Relaxed surfaces of MnZn3Ni4 (I4/mmm)

Miller indices refer to the conventional cell with roughly a = 5.4 Å, c = 6.4 Å. A slab's termination, or an adsorbate's site, needn't be the most stable one. Unless it was free, the lattice is the bulk crystal's, which may come from another functional.

A (101) slab (3 Mn, 12 Ni and 9 Zn atoms, net moment 13.9 μB), relaxed in RPBE with the first 12 atoms held:
24
Lattice="5.1211 0 0 2.1982 4.6253 0 0 0 24.8812" pbc="T T F"
Zn 3.584 2.265 5.752
Mn 7.267 4.592 5.807
Ni 6.145 2.301 6.014
Ni 4.716 4.563 6.014
Zn 1.404 0.887 8.039
Ni 3.977 0.893 7.977
Ni 2.514 3.209 7.977
Zn 5.054 3.193 8.055
Mn 2.923 1.847 10.13
Ni 5.483 1.847 10.13
Ni 4.022 4.16 10.13
Zn 6.583 4.16 10.13
Ni 3.288 0.452 12.227
Ni 1.82 2.776 12.227
Zn 0.723 0.457 12.266
Zn 4.379 2.767 12.275
Zn 2.233 1.411 14.316
Ni 4.771 1.383 14.397
Ni 3.297 3.715 14.397
Mn 5.877 3.714 14.372
Ni 2.577 0.033 16.36
Ni 1.136 2.314 16.36
Zn 0.003 0.002 16.598
Zn 3.711 2.345 16.597

A (101) slab with S added as an adsorbate (9 Mn, 36 Ni, 1 S and 27 Zn atoms, net moment 42 μB), relaxed in RPBE with the first 36 atoms held:
73
Lattice="7.3193 4.6253 0 -0.7247 9.2506 0 0 0 24.8812" pbc="T T F"
Zn 3.703 2.34 5.792
Zn 2.194 4.623 5.789
Zn 7.315 4.623 5.789
Zn 0.78 6.966 5.792
Zn 5.902 6.966 5.792
Zn 4.393 9.248 5.789
Ni 1.126 2.31 6.013
Ni -0.354 4.651 6.013
Ni 4.767 4.651 6.013
Ni 3.324 6.935 6.013
Ni 1.844 9.276 6.013
Ni 5.522 11.56 6.013
Mn 0.742 3.705 7.999
Ni 3.287 3.708 7.997
Mn 5.863 3.705 7.999
Ni 1.837 6.003 7.997
Ni 6.958 6.003 7.997
Ni 0.364 8.333 7.997
Mn 2.94 8.33 7.999
Ni 5.485 8.333 7.997
Ni 4.035 10.628 7.997
Zn 2.219 1.402 8.051
Zn 4.417 6.027 8.051
Zn 6.615 10.653 8.051
Zn 0.725 0.458 10.13
Ni 1.824 2.771 10.13
Zn 4.384 2.771 10.13
Ni 0.362 5.083 10.13
Zn 2.923 5.083 10.13
Ni 5.483 5.083 10.13
Zn 1.461 7.396 10.13
Ni 4.022 7.396 10.13
Zn 6.583 7.396 10.13
Ni 2.561 9.709 10.13
Zn 5.121 9.709 10.13
Ni 6.22 12.021 10.13
Ni 0.361 1.833 12.218
Ni 4.009 4.171 12.234
Ni 2.565 6.456 12.234
Ni 1.095 8.78 12.229
Ni 6.207 8.79 12.218
Ni 4.753 11.096 12.229
Mn 2.924 1.85 12.274
Zn 1.453 4.154 12.258
Zn 6.574 4.155 12.266
Mn 0.003 6.472 12.274
Mn 5.123 6.473 12.293
Zn 3.652 8.78 12.266
Zn -0.098 3.174 14.289
Zn 5.018 3.204 14.327
Zn 2.125 7.782 14.327
Zn 0.672 10.122 14.32
Zn 5.783 10.138 14.32
Ni 2.48 3.218 14.411
Ni 1.048 5.484 14.411
Zn 3.596 5.508 14.391
Ni 6.171 5.489 14.431
Ni -0.416 7.827 14.406
Ni 4.683 7.842 14.431
Ni 3.243 10.14 14.406
Ni 0.992 2.278 16.334
Ni 1.782 9.169 16.346
Ni 6.879 9.169 16.334
Ni 5.399 11.55 16.346
Ni 4.737 4.552 16.477
Ni 3.222 6.949 16.477
Zn 0.618 6.866 16.593
Zn 5.801 6.902 16.617
Mn 4.333 9.233 16.59
Zn 2.819 11.486 16.593
Mn 6.552 13.826 16.59
Mn 2.052 4.533 16.651
S 3.557 5.484 18.094

A (101) slab with S added as an adsorbate (9 Mn, 36 Ni, 1 S and 27 Zn atoms, net moment 42.2 μB), relaxed in RPBE with the first 36 atoms held:
73
Lattice="7.3193 4.6253 0 -0.7247 9.2506 0 0 0 24.8812" pbc="T T F"
Zn 3.703 2.34 5.792
Zn 2.194 4.623 5.789
Zn 7.315 4.623 5.789
Zn 0.78 6.966 5.792
Zn 5.902 6.966 5.792
Zn 4.393 9.248 5.789
Ni 1.126 2.31 6.013
Ni -0.354 4.651 6.013
Ni 4.767 4.651 6.013
Ni 3.324 6.935 6.013
Ni 1.844 9.276 6.013
Ni 5.522 11.56 6.013
Mn 0.742 3.705 7.999
Ni 3.287 3.708 7.997
Mn 5.863 3.705 7.999
Ni 1.837 6.003 7.997
Ni 6.958 6.003 7.997
Ni 0.364 8.333 7.997
Mn 2.94 8.33 7.999
Ni 5.485 8.333 7.997
Ni 4.035 10.628 7.997
Zn 2.219 1.402 8.051
Zn 4.417 6.027 8.051
Zn 6.615 10.653 8.051
Zn 0.725 0.458 10.13
Ni 1.824 2.771 10.13
Zn 4.384 2.771 10.13
Ni 0.362 5.083 10.13
Zn 2.923 5.083 10.13
Ni 5.483 5.083 10.13
Zn 1.461 7.396 10.13
Ni 4.022 7.396 10.13
Zn 6.583 7.396 10.13
Ni 2.561 9.709 10.13
Zn 5.121 9.709 10.13
Ni 6.22 12.021 10.13
Ni 0.302 1.814 12.228
Ni 3.966 4.119 12.228
Ni 2.49 6.454 12.235
Ni 1.053 8.729 12.235
Ni 6.175 8.736 12.217
Ni 4.695 11.078 12.217
Zn 1.381 4.108 12.273
Zn 6.502 4.109 12.273
Mn -0.105 6.406 12.298
Mn 5.015 6.407 12.281
Zn 3.58 8.735 12.264
Mn 2.093 11.03 12.281
Zn 4.414 2.801 14.319
Zn 2.966 5.141 14.32
Zn 6.623 7.41 14.319
Zn 0.071 9.723 14.32
Zn 5.187 9.75 14.281
Ni 1.849 2.794 14.423
Ni 0.414 5.089 14.448
Ni 5.515 5.096 14.423
Zn 1.494 7.416 14.392
Ni 4.048 7.447 14.428
Ni 2.618 9.71 14.428
Ni 6.248 12.065 14.448
Ni 3.323 3.765 16.35
Ni 7.025 6.011 16.35
Ni 5.542 8.386 16.335
Ni 4.108 10.656 16.335
Ni 1.881 5.983 16.483
Ni 0.366 8.381 16.483
Zn 2.279 1.444 16.596
Mn 0.766 3.697 16.603
Mn 5.866 3.73 16.603
Zn 4.48 6.064 16.596
Zn 6.613 10.651 16.62
Mn 3.052 8.401 16.655
S 1.548 7.45 18.093

A (101) slab (9 Mn, 36 Ni and 27 Zn atoms, net moment 41.5 μB), relaxed in RPBE with the first 36 atoms held:
72
Lattice="7.3193 4.6253 0 -0.7247 9.2506 0 0 0 24.8812" pbc="T T F"
Zn 3.703 2.34 5.792
Zn 2.194 4.623 5.789
Zn 7.315 4.623 5.789
Zn 0.78 6.966 5.792
Zn 5.902 6.966 5.792
Zn 4.393 9.248 5.789
Ni 1.126 2.31 6.013
Ni -0.354 4.651 6.013
Ni 4.767 4.651 6.013
Ni 3.324 6.935 6.013
Ni 1.844 9.276 6.013
Ni 5.522 11.56 6.013
Mn 0.742 3.705 7.999
Ni 3.287 3.708 7.997
Mn 5.863 3.705 7.999
Ni 1.837 6.003 7.997
Ni 6.958 6.003 7.997
Ni 0.364 8.333 7.997
Mn 2.94 8.33 7.999
Ni 5.485 8.333 7.997
Ni 4.035 10.628 7.997
Zn 2.219 1.402 8.051
Zn 4.417 6.027 8.051
Zn 6.615 10.653 8.051
Zn 0.725 0.458 10.13
Ni 1.824 2.771 10.13
Zn 4.384 2.771 10.13
Ni 0.362 5.083 10.13
Zn 2.923 5.083 10.13
Ni 5.483 5.083 10.13
Zn 1.461 7.396 10.13
Ni 4.022 7.396 10.13
Zn 6.583 7.396 10.13
Ni 2.561 9.709 10.13
Zn 5.121 9.709 10.13
Ni 6.22 12.021 10.13
Ni 0.368 1.842 12.219
Ni 4.021 4.167 12.222
Ni 2.567 6.468 12.222
Ni 1.098 8.791 12.221
Ni 6.218 8.792 12.219
Ni 4.764 11.094 12.221
Mn 2.931 1.853 12.281
Zn 1.463 4.161 12.267
Zn 6.584 4.16 12.269
Mn 0.009 6.477 12.281
Mn 5.129 6.477 12.282
Zn 3.661 8.786 12.269
Zn -0.095 3.176 14.301
Zn 5.025 3.179 14.306
Zn 3.582 5.499 14.336
Zn 2.106 7.799 14.306
Zn 0.659 10.123 14.33
Zn 5.778 10.126 14.33
Ni 2.491 3.202 14.419
Ni 1.038 5.501 14.419
Ni 6.159 5.502 14.42
Ni -0.429 7.825 14.419
Ni 4.69 7.826 14.42
Ni 3.236 10.129 14.419
Ni 0.994 2.292 16.35
Ni 4.695 4.539 16.359
Ni 3.192 6.917 16.359
Ni 1.772 9.165 16.351
Ni 6.893 9.165 16.35
Ni 5.39 11.542 16.351
Zn 3.556 2.247 16.639
Mn 2.126 4.58 16.591
Mn 7.249 4.581 16.585
Zn 0.633 6.872 16.639
Zn 5.752 6.871 16.635
Mn 4.326 9.206 16.585
